Relaxed structures: Fm-3m LaBi(100) on Pm-3m NbO(100)

4 cells of LaBi(100) on 5 of NbO(100), with [01-1] along [012]; the film is strained by +0.4% and +0.4% in the plane and +0.1% along its normal. The learned potential PET-MAD placed the film on the substrate, for up to three pairs of terminations. DFT then relaxed up to 6 Å on each side of the interface, with the rest of the substrate held and the rest of the film rigid, and the same atoms of each slab alone.

The interface (16 Bi, 16 La, 45 Nb and 45 O atoms), relaxed in r2SCAN+rVV10:
122
Lattice="4.2084 8.4168 0 -8.4168 4.2084 0 0 0 38.4" pbc="T T F"
O -4.215 2.11 7.549
O -0.007 2.11 7.549
O -6.321 4.214 7.547
O -2.112 4.214 7.547
O 2.096 4.214 7.547
O -4.215 6.318 7.549
O -0.007 6.318 7.549
O -2.112 8.422 7.547
O 2.096 8.422 7.547
O -4.215 10.527 7.549
Nb -2.105 2.116 7.678
Nb -6.314 6.325 7.678
Nb -2.105 6.325 7.678
Nb 2.103 6.325 7.678
Nb -2.105 10.533 7.678
Nb -4.213 2.11 9.57
Nb -0.005 2.11 9.57
Nb -6.315 4.202 9.57
Nb -2.107 4.202 9.57
Nb 2.101 4.202 9.57
Nb -4.213 6.319 9.57
Nb -0.005 6.319 9.57
Nb -2.107 8.41 9.57
Nb 2.101 8.41 9.57
Nb -4.213 10.527 9.57
O -0.004 0.006 9.739
O -4.212 4.214 9.739
O -0.004 4.214 9.739
O -4.212 8.423 9.739
O -0.004 8.423 9.739
O -4.213 2.107 11.764
Nb -2.107 2.11 11.836
O -0.005 2.107 11.764
O -6.324 4.215 11.763
O -2.115 4.215 11.763
O 2.093 4.215 11.763
Nb -6.316 6.318 11.836
O -4.213 6.315 11.764
Nb -2.107 6.318 11.836
O -0.005 6.315 11.764
Nb 2.101 6.318 11.836
O -2.115 8.424 11.763
O 2.093 8.424 11.763
O -4.213 10.524 11.764
Nb -2.107 10.526 11.836
Nb -2.11 4.213 13.835
Nb -4.214 10.526 13.838
O -0.004 0.004 13.92
Nb -4.21 2.11 13.87
Nb -0.003 2.108 13.867
Nb -6.317 4.214 13.868
O -4.213 4.215 13.918
O -0.007 4.211 13.918
Nb 2.098 4.21 13.867
Nb -4.219 6.318 13.867
Nb -0.01 6.317 13.871
O -4.216 8.423 13.92
Nb -2.111 8.425 13.871
O -0.006 8.422 13.928
Nb 2.099 8.414 13.871
O -2.112 4.216 15.897
O -4.215 10.523 15.9
Nb -2.113 2.071 16.014
O -0.003 2.083 15.974
O -6.293 4.218 15.975
O 2.073 4.21 15.976
Nb -6.32 6.318 16.02
O -4.22 6.342 15.974
O -0.023 6.34 15.999
Nb 2.061 6.318 16.014
Nb -2.11 6.357 16.014
O -2.085 8.439 15.999
O 2.075 8.406 15.999
Nb -2.068 10.524 16.016
O 0.01 10.499 16.001
Nb -2.111 4.208 17.895
Nb -4.208 10.527 17.901
O -8.368 4.186 17.95
O -0.04 4.156 17.962
O -4.188 4.277 17.955
O -4.275 8.452 17.956
Nb -0.042 2.075 18.09
Nb -6.288 4.171 18.093
Nb 2.062 4.251 18.093
Nb -0.016 6.28 18.149
Nb -4.176 6.354 18.093
Nb -2.155 8.419 18.148
Nb 2.136 8.401 18.144
Nb -4.189 2.155 18.152
O -0.01 8.429 18.209
Bi -1.057 1.066 20.818
Bi -5.279 3.163 20.821
Bi 1.057 5.257 20.823
Bi -3.173 7.353 20.825
La -0.012 8.414 20.917
La -6.321 6.314 21.024
La -2.113 4.211 21.071
La -4.215 10.521 21.065
La -1.077 1.058 24.214
La -5.28 3.148 24.213
La 1.043 5.274 24.215
La -3.16 7.362 24.215
Bi -0.015 8.419 24.246
Bi -2.119 4.21 24.259
Bi -6.328 6.315 24.283
Bi -4.223 10.523 24.256
Bi -1.07 1.055 27.505
Bi -5.279 3.159 27.505
Bi 1.034 5.263 27.505
Bi -3.175 7.368 27.505
La -2.118 4.21 27.565
La -6.326 6.314 27.565
La -0.013 8.418 27.565
La -4.222 10.523 27.565
La -1.069 1.06 30.712
La -5.277 3.165 30.712
La 1.035 5.269 30.712
La -3.173 7.373 30.712
Bi -2.122 4.216 30.852
Bi -6.33 6.32 30.852
Bi -0.017 8.424 30.852
Bi -4.226 10.529 30.852

The strained slab of Fm-3m LaBi(100) alone (16 Bi and 16 La atoms), relaxed in r2SCAN+rVV10:
32
Lattice="4.2084 8.4168 0 -8.4168 4.2084 0 0 0 23.04" pbc="T T F"
Bi -1.076 1.044 6.506
Bi -5.284 3.149 6.506
Bi 1.029 5.253 6.506
Bi -3.18 7.357 6.506
La -2.127 4.2 6.664
La -6.336 6.304 6.664
La -0.023 8.409 6.664
La -4.232 10.513 6.664
La -1.074 1.04 9.859
La -5.282 3.144 9.859
Bi -2.126 4.196 9.9
La 1.03 5.249 9.859
Bi -6.334 6.3 9.9
La -3.178 7.353 9.859
Bi -0.022 8.405 9.9
Bi -4.23 10.509 9.9
Bi -1.073 1.032 13.157
Bi -5.282 3.136 13.157
La -2.121 4.187 13.217
Bi 1.031 5.24 13.157
La -6.329 6.291 13.217
Bi -3.178 7.344 13.157
La -0.016 8.395 13.217
La -4.225 10.499 13.217
La -1.072 1.037 16.364
La -5.281 3.142 16.364
La 1.032 5.246 16.364
La -3.176 7.35 16.364
Bi -2.125 4.193 16.504
Bi -6.333 6.297 16.504
Bi -0.02 8.401 16.504
Bi -4.229 10.505 16.504

The interface (16 Bi, 16 La, 45 Nb and 45 O atoms), relaxed in r2SCAN+rVV10:
122
Lattice="4.2084 8.4168 0 -8.4168 4.2084 0 0 0 38.4" pbc="T T F"
O -0.009 0.013 7.285
O -4.217 4.221 7.285
O -0.009 4.221 7.285
O -4.217 8.43 7.285
O -0.009 8.43 7.285
Nb -4.215 2.119 7.845
Nb -0.006 2.119 7.845
Nb -6.326 4.194 7.846
Nb -2.117 4.194 7.846
Nb 2.091 4.194 7.846
Nb -4.215 6.328 7.845
Nb -0.006 6.328 7.845
Nb -2.117 8.402 7.846
Nb 2.091 8.402 7.846
Nb -4.215 10.536 7.845
Nb -2.106 2.11 9.735
Nb -6.314 6.318 9.735
Nb -2.106 6.318 9.735
Nb 2.103 6.318 9.735
Nb -2.106 10.527 9.735
O -0.003 2.092 9.898
O -6.324 4.212 9.898
O -2.116 4.212 9.898
O 2.093 4.212 9.898
O -4.211 6.3 9.898
O -0.003 6.3 9.898
O -2.116 8.421 9.898
O 2.093 8.421 9.898
O -4.211 10.509 9.898
O -0.003 10.509 9.898
O -0.003 0.001 11.996
Nb -4.209 2.104 12.024
Nb 0 2.104 12.024
Nb -6.314 4.193 12.024
O -4.211 4.209 11.996
Nb -2.106 4.193 12.024
O -0.003 4.209 11.996
Nb -4.209 6.312 12.024
Nb 0 6.312 12.024
Nb -6.314 8.402 12.024
O -4.211 8.418 11.996
Nb -2.106 8.402 12.024
O -0.003 8.418 11.996
Nb 2.103 8.402 12.024
Nb -4.209 10.521 12.024
Nb -2.11 2.091 14.07
O -0.002 2.092 14.123
O -6.316 4.204 14.123
O -2.104 4.2 14.104
O 2.102 4.203 14.148
Nb -6.321 6.312 14.07
O -4.213 6.298 14.104
Nb -2.105 6.308 14.055
O 0.002 6.303 14.103
Nb 2.111 6.302 14.07
O -2.109 8.415 14.103
O 2.104 8.411 14.122
O -4.208 10.512 14.122
Nb -2.1 10.524 14.07
O -0.001 10.511 14.148
O -4.209 12.618 16.146
O -4.212 4.184 16.158
Nb -2.097 4.18 16.237
O 0.016 4.198 16.158
Nb -4.229 6.298 16.237
Nb 0.018 6.313 16.237
O -4.226 8.412 16.159
Nb -2.113 8.427 16.237
O 0.002 8.426 16.158
Nb 0.014 2.096 16.289
Nb -6.315 4.184 16.288
Nb -6.313 8.408 16.349
Nb 2.105 8.422 16.288
Nb -4.225 10.515 16.288
Nb -0.002 10.514 16.349
O -2.106 4.246 18.243
O -4.164 6.304 18.243
Nb -2.104 6.306 18.153
O -0.046 6.304 18.243
O -2.105 8.364 18.243
O 0.046 1.958 18.315
Nb -2.048 2.202 18.282
O -6.45 4.153 18.315
Nb -6.207 6.247 18.282
Nb 1.998 6.362 18.282
O 2.238 8.457 18.315
Nb -2.162 10.408 18.282
O -4.257 10.647 18.315
O -6.31 8.409 18.441
O -0.001 10.511 18.441
La -4.209 12.617 20.197
Bi -1.116 3.097 21.142
Bi -5.311 5.314 21.142
Bi 1.1 7.292 21.142
La -6.313 8.408 21.103
Bi -3.094 9.509 21.142
La -0.001 10.511 21.103
La -2.106 6.302 21.451
La -1.044 3.076 24.449
La -5.331 5.243 24.449
La 1.123 7.362 24.449
La -3.164 9.529 24.449
Bi -4.209 12.615 24.429
Bi -2.104 6.303 24.549
Bi -6.313 8.407 24.452
Bi 0 10.511 24.452
Bi -1.055 3.147 27.744
Bi -5.263 5.251 27.744
Bi 1.049 7.355 27.744
Bi -3.159 9.46 27.744
La -2.102 6.302 27.804
La -6.311 8.406 27.804
La 0.002 10.51 27.804
La -4.206 12.615 27.804
La -1.054 3.152 30.951
La -5.262 5.257 30.951
La 1.05 7.361 30.951
La -3.158 9.465 30.951
Bi 2.102 4.204 31.091
Bi -2.106 6.308 31.091
Bi 4.207 8.412 31.091
Bi -0.002 10.516 31.091
